Relaxed surfaces of BeAu2 (I4/mmm)

Miller indices refer to the conventional cell with roughly a = 2.9 Å, c = 9.8 Å. A slab's termination, or an adsorbate's site, needn't be the most stable one. Unless it was free, the lattice is the bulk crystal's, which may come from another functional.

A (001) slab (6 Au and 3 Be atoms), relaxed in LDA:
9
Lattice="2.8774 0 0 0 2.8774 0 0 0 26.9225" pbc="T T F"
Au 0 0 7.05
Be 1.439 1.439 8.383
Au 0 0 9.913
Au 1.439 1.439 12.045
Be 0 0 13.461
Au 1.439 1.439 14.877
Au 0 0 17.01
Be 1.439 1.439 18.54
Au 0 0 19.872

A (107) slab (20 Au and 10 Be atoms), relaxed in LDA:
30
Lattice="2.8774 0 0 -1.4387 11.2186 0 0 0 26.8907" pbc="T T F"
Au 0.003 1.503 7.214
Be 1.442 3.299 7.881
Au 0.004 5.121 8.329
Au 1.442 10.078 8.329
Be 1.442 0.728 8.985
Au 1.443 7.448 9.392
Au 0.002 2.653 9.822
Be 0.004 9.337 10.119
Au 0.006 0.093 10.938
Au 1.44 4.989 10.894
Be 0.002 6.932 11.384
Au 1.442 8.792 12.082
Au 1.439 2.367 12.255
Be 0.001 4.369 12.761
Au 1.439 6.337 13.393
Au -0.001 11.011 13.498
Be -0.001 1.761 14.13
Au 1.438 3.763 14.636
Au -0.003 8.556 14.809
Be 1.437 10.416 15.507
Au 1.437 1.141 15.996
Au -0.006 6.037 15.953
Be 1.435 8.012 16.772
Au -0.002 3.477 17.069
Au -0.004 9.9 17.499
Be 1.435 5.402 17.906
Au -0.004 1.009 18.562
Au -0.004 7.27 18.562
Be 1.435 2.831 19.01
Au -0.003 4.627 19.676

A (105) slab (20 Au and 10 Be atoms), relaxed in LDA:
30
Lattice="2.8774 0 0 -1.4387 8.7282 0 0 0 29.5777" pbc="T T F"
Au 0.003 1.942 7.178
Be 1.441 3.821 7.605
Au 0.002 5.687 7.791
Au 1.441 8.121 8.498
Be 1.441 1.372 9.01
Au 0.002 3.46 9.604
Au 1.441 5.905 10.367
Be 0.002 7.879 10.515
Au 0.001 1.06 10.99
Au 1.44 3.571 12.061
Be 0.001 5.559 12.346
Au 1.44 7.544 12.652
Au 1.439 1.211 13.605
Be 0.001 3.201 14.004
Au 1.439 5.22 14.336
Au -0.001 7.593 15.241
Be -0.001 0.884 15.574
Au 1.439 2.873 15.973
Au -0.001 5.269 16.926
Be 1.438 7.254 17.232
Au 1.438 0.514 17.517
Au -0.001 3.025 18.588
Be 1.436 4.934 19.063
Au -0.003 6.908 19.211
Au -0.002 0.624 19.974
Be 1.436 2.712 20.568
Au -0.002 4.692 21.08
Au 1.437 7.126 21.787
Be 1.436 0.264 21.973
Au -0.003 2.142 22.4

A (103) slab (14 Au and 7 Be atoms), relaxed in LDA:
21
Lattice="2.8774 0 0 -1.4387 6.5624 0 0 0 27.5402" pbc="T T F"
Au -0.005 4.64 7.151
Au -0.005 0.679 7.33
Be 1.434 2.704 7.356
Be 1.435 0.818 9.309
Au -0.004 2.806 9.341
Au 1.435 5.386 9.599
Au 0.002 0.947 11.436
Be -0.001 5.515 11.598
Au 1.435 3.518 11.773
Au 1.439 5.673 13.613
Be 0 3.663 13.77
Au 1.438 1.652 13.927
Au 1.442 3.807 15.767
Be 0.001 1.81 15.942
Au -0.002 6.379 16.104
Au 1.442 1.939 17.941
Au 0.004 4.519 18.199
Be 1.442 6.507 18.231
Au 1.444 0.084 20.21
Be 1.444 4.621 20.184
Au 0.005 2.686 20.389
